Relaxed structures from a DFT study of these cases:
- bulk polar (Pca21) Hf0.5Zr0.5O2; ordered alloy, at -2% biaxial strain in its (111) plane
- bulk hcp Ru; stress-free
- a shorted capacitor of polar (Pca21) Hf0.5Zr0.5O2 (111) between Ru(0001) electrodes; 6 cation planes thick, ordered alloy, at -2% biaxial strain, hcp Ru strained to fit the film, abrupt single-domain model

They can include metastable forms, forms that only their symmetry keeps from distorting, and reference structures, such as a clean host or a free molecule. Many lattices were held, and may come from another functional. Learned potentials proposed many of the starting structures, and made any amorphous part.

The film's bulk crystal (2 Hf, 8 O and 2 Zr atoms), relaxed in r2SCAN+rVV10 with the lattice of its (111) plane held:
12
Lattice="3.7037 2.0725 3.0001 -3.4207 2.0725 3.0001 -0.0042 -4.03 3.0001" pbc="T T T"
O -0.636 0.394 1.746
O 1.74 1.139 2.784
Zr -0.046 2.04 2.965
Hf -1.656 -0.878 3.162
O -1.744 1.179 3.907
O 0.253 -1.087 3.994
O 2.62 -0.372 5.028
O 0.42 2.042 5.157
O -1.84 -0.885 5.323
Zr -1.392 1.121 6.035
O 0.318 -0.021 6.605
Hf 0.217 0.024 8.856

A periodic stack of film and electrode (12 Hf, 48 O, 42 Ru and 12 Zr atoms), relaxed in r2SCAN+rVV10 with its third lattice vector free:
114
Lattice="-3.4165 6.1025 0 -7.1244 0 0 -0.3797 3.1505 31.3307" pbc="T T T"
Hf -8.761 3.139 0.163
O -3.426 1.947 0.489
O -8.855 5.255 0.923
O -6.784 2.86 0.968
O -0.651 0.392 1.71
O -4.475 3.694 1.912
O -6.67 6.076 2.076
O -1.809 3.136 2.283
O -5.365 1.13 2.775
Hf -3.491 2.003 2.791
Zr -7.15 2.033 2.938
Zr -8.489 5.153 3.016
Hf -5.059 5.213 3.122
O -6.778 4.007 3.558
O -1.746 1.17 3.859
O -3.151 5.011 3.942
O -4.05 2.482 4.679
O -7.893 5.732 4.99
O -6.691 2.039 5.116
O -5.238 5.213 5.287
O -1.664 3.214 5.72
Hf -6.886 4.051 5.823
Zr -3.451 4.109 5.927
Zr -1.379 1.119 5.993
Hf -5.062 1.194 6.125
O -10.2 6.079 6.558
O -3.154 1.006 6.948
O -5.15 3.242 6.859
O -7.467 4.543 7.701
O -0.77 1.714 7.973
O -2.981 4.107 8.103
O -5.243 1.184 8.286
O -5.086 5.293 8.69
Hf -3.188 6.124 8.814
Zr -6.873 6.181 8.934
Zr -4.797 3.202 8.99
Hf -8.48 3.269 9.122
O -3.078 2.049 9.561
O -8.582 5.317 9.868
O -6.57 3.084 9.956
O -3.791 6.637 10.687
O -4.157 3.834 10.924
O -6.398 6.151 11.099
O -1.529 3.269 11.295
O -5.089 1.26 11.674
Hf -3.193 2.099 11.78
Zr -6.89 2.135 11.915
Zr -8.202 5.265 11.996
Hf -4.754 5.327 12.147
O -6.458 4.112 12.59
O -4.922 7.391 12.867
O -2.845 5.277 12.973
O -3.897 2.772 13.54
O -7.478 5.94 13.924
O -6.461 2.104 14.069
O -4.921 5.379 14.368
O -1.34 3.451 14.532
Hf -6.605 4.184 14.782
Zr -3.178 4.156 14.961
Hf -8.214 7.424 15.019
Zr -4.477 7.364 14.98
O -9.823 6.208 15.619
O -2.914 1.767 15.689
O -4.985 3.308 15.757
Ru -7.177 4.883 17.746
Ru -9.222 6.56 17.682
Ru -6.513 7.505 17.733
Ru -0.596 2.315 17.779
Ru -5.154 3.191 17.79
Ru -2.549 4.022 17.848
Ru -4.589 5.762 17.818
Ru -6.111 6.035 19.836
Ru -3.541 6.921 19.844
Ru -8.107 7.777 19.798
Ru -2.107 2.548 19.863
Ru -6.686 3.441 19.854
Ru -4.101 4.298 19.873
Ru -8.664 5.175 19.863
Ru -0.589 2.271 21.971
Ru -5.155 3.132 21.969
Ru -2.585 4.013 21.984
Ru -7.147 4.89 21.971
Ru -4.584 5.763 21.971
Ru -9.139 6.643 21.959
Ru -6.59 7.502 21.96
Ru -6.683 3.417 24.129
Ru -4.111 4.287 24.119
Ru -8.683 5.167 24.138
Ru -6.113 6.037 24.114
Ru -3.534 6.916 24.14
Ru -8.107 7.771 24.14
Ru -2.111 2.551 24.15
Ru -5.141 3.143 26.245
Ru -7.152 4.884 26.24
Ru -4.584 5.756 26.237
Ru -2.596 4.005 26.295
Ru -9.158 6.614 26.29
Ru -6.561 7.49 26.27
Ru -4.009 8.368 26.314
Ru -6.596 3.488 28.303
Ru -4.099 4.274 28.285
Ru -8.66 5.116 28.328
Ru -6.077 6.038 28.252
Ru -8.074 7.755 28.287
Ru -3.574 6.899 28.385
Ru -5.581 8.628 28.394
O -8.024 7.478 30.263
O -1.427 4.732 30.386
O -5.881 4.175 30.451
O -3.582 7.24 30.503
O -5.722 8.368 30.845
Zr -5.47 6.252 31.185
Hf -3.836 9.215 31.191
Zr -7.562 9.207 31.266
